Relaxed structures from a DFT study of a free-standing (100) film of 6 cation layers cut from antipolar orthorhombic (Pbca) ZrO2; indexed on a 10.1 × 5.3 × 5.1 Å cell, at -1.5% biaxial strain, bare

They can include metastable forms, forms that only their symmetry keeps from distorting, and reference structures, such as a clean host or a free molecule. Many lattices were held, and may come from another functional. Learned potentials proposed many of the starting structures, and made any amorphous part.

A bulk crystal (ZrO2), relaxed in r2SCAN+rVV10 with the lattice of the film's plane held:
{"group": "Pbca", "cell": {"a": 5.009, "b": 10.193, "c": 5.184}, "sites": [["O", "8c", 0.0023, 0.5218, 0.2602], ["O", "8c", 0.1332, 0.2085, 0.6213], ["Zr", "8c", 0.2468, 0.616, 0.9676]]}

A film (24 O and 12 Zr atoms), relaxed in r2SCAN+rVV10:
36
Lattice="5.009 0 0 0 5.1838 0 0 0 28.4" pbc="T T F"
O 1.995 3.327 6.988
O 4.499 4.448 6.988
Zr 3.687 2.909 7.959
Zr 1.183 4.866 7.959
O 2.48 1.195 8.831
O 4.984 1.396 8.832
O 0.032 3.879 9.401
O 2.537 3.895 9.401
Zr 3.761 0.213 10.281
Zr 1.256 2.378 10.281
O 0.65 0.634 11.23
O 3.154 1.956 11.231
O 0.668 3.216 12.076
O 3.172 4.558 12.076
Zr 3.775 2.771 13.019
Zr 1.271 5.004 13.019
O 5.003 1.242 13.975
O 2.499 1.348 13.975
O 2.516 3.834 14.426
O 0.012 3.94 14.426
Zr 3.744 0.179 15.381
Zr 1.24 2.412 15.381
O 1.843 0.625 16.325
O 4.348 1.966 16.324
O 1.862 3.227 17.169
O 4.366 4.548 17.17
Zr 3.759 2.805 18.119
Zr 1.255 4.969 18.12
O 2.479 1.287 19
O 4.984 1.304 19
O 0.032 3.786 19.568
O 2.537 3.988 19.569
Zr 3.833 0.317 20.441
Zr 1.329 2.274 20.442
O 0.518 0.734 21.412
O 3.022 1.856 21.412

A film (24 O and 12 Zr atoms), relaxed in r2SCAN+rVV10:
36
Lattice="5.009 0 0 0 5.1838 0 0 0 28.8" pbc="T T F"
O 2.364 0.885 7.01
O 4.863 3.583 7.207
Zr 3.587 2.165 7.947
Zr 1.163 4.834 8.142
O 5.006 1.195 9.035
O 2.417 3.409 8.969
O 2.44 0.809 9.554
O 0.096 3.856 9.872
Zr 1.329 2.349 10.61
Zr 3.906 0.06 10.721
O 3.195 2.056 11.557
O 0.593 0.742 11.682
O 0.676 3.253 12.442
O 3.112 4.552 12.421
Zr 3.796 2.737 13.371
Zr 1.265 4.991 13.418
O 2.508 1.339 14.344
O 5.005 1.239 14.37
O 2.528 3.825 14.79
O 0.012 3.935 14.807
Zr 3.746 0.172 15.766
Zr 1.249 2.41 15.754
O 1.846 0.618 16.698
O 4.355 1.961 16.708
O 1.868 3.222 17.544
O 4.37 4.543 17.551
Zr 3.764 2.797 18.498
Zr 1.259 4.962 18.497
O 2.483 1.28 19.376
O 4.989 1.296 19.379
O 0.037 3.779 19.946
O 2.54 3.981 19.947
Zr 3.838 0.309 20.819
Zr 1.333 2.266 20.82
O 0.522 0.726 21.79
O 3.027 1.848 21.788

A film (24 O and 12 Zr atoms), relaxed in r2SCAN+rVV10:
36
Lattice="5.009 0 0 0 5.1838 0 0 0 28.5" pbc="T T F"
O 0.459 3.37 7.024
O 2.963 4.435 7.024
Zr 3.808 2.918 8.012
Zr 1.304 4.888 8.011
O 0.038 1.293 8.882
O 2.542 1.329 8.881
O 2.455 3.924 9.462
O 4.959 3.882 9.462
Zr 3.754 0.233 10.338
Zr 1.249 2.39 10.338
O 0.644 0.644 11.295
O 3.148 1.978 11.295
O 0.67 3.23 12.137
O 3.175 4.575 12.137
Zr 3.775 2.788 13.082
Zr 1.271 5.018 13.082
O 5.003 1.258 14.037
O 2.499 1.363 14.038
O 2.518 3.849 14.488
O 0.014 3.956 14.489
Zr 3.746 0.194 15.444
Zr 1.241 2.426 15.444
O 1.844 0.639 16.388
O 4.349 1.981 16.387
O 1.862 3.241 17.233
O 4.366 4.563 17.233
Zr 3.76 2.819 18.183
Zr 1.255 4.983 18.183
O 2.479 1.301 19.063
O 4.983 1.317 19.064
O 0.032 3.8 19.632
O 2.536 4.001 19.633
Zr 3.833 0.33 20.505
Zr 1.328 2.287 20.506
O 0.517 0.747 21.476
O 3.021 1.869 21.476
